Relaxed surfaces of MgPt2Al2 (P-3m1)

Miller indices refer to the conventional cell with roughly a = 4.3 Å, c = 5.0 Å. A slab's termination, or an adsorbate's site, needn't be the most stable one. Unless it was free, the lattice is the bulk crystal's, which may come from another functional.

A (01-11) slab with H added as an adsorbate (Al12HMg6Pt12), relaxed in r2SCAN with the first 18 atoms held:
31
Lattice="2.1553 6.3729 0 -8.6214 0 0 0 0 22.3113" pbc="T T F"
Mg -4.311 0.347 6.363
Mg 0 0.347 6.363
Al -6.466 3.789 6.424
Al -2.155 3.789 6.424
Pt -4.311 5.043 6.626
Pt 0 5.043 6.626
Pt -6.466 1.549 7.403
Pt -2.155 1.549 7.403
Al -4.311 2.926 7.965
Al 0 2.926 7.965
Al -4.311 5.701 8.989
Al 0 5.701 8.989
Pt -4.311 0.678 9.345
Pt 0 0.678 9.345
Mg -6.466 2.187 9.906
Mg -2.155 2.187 9.906
Pt -4.311 3.696 10.466
Pt 0 3.696 10.466
Al -6.463 5.049 10.823
Al -2.155 5.044 10.812
Al 0 1.454 11.843
Al -4.313 1.43 11.855
Pt -6.466 2.821 12.381
Pt -2.159 2.804 12.448
Pt -6.462 5.716 13.179
Pt -2.163 5.663 13.206
Al -2.166 0.542 13.334
Al -6.458 0.589 13.362
Mg -4.362 4.043 13.389
Mg 0.048 4.04 13.395
H -2.164 3.934 13.896
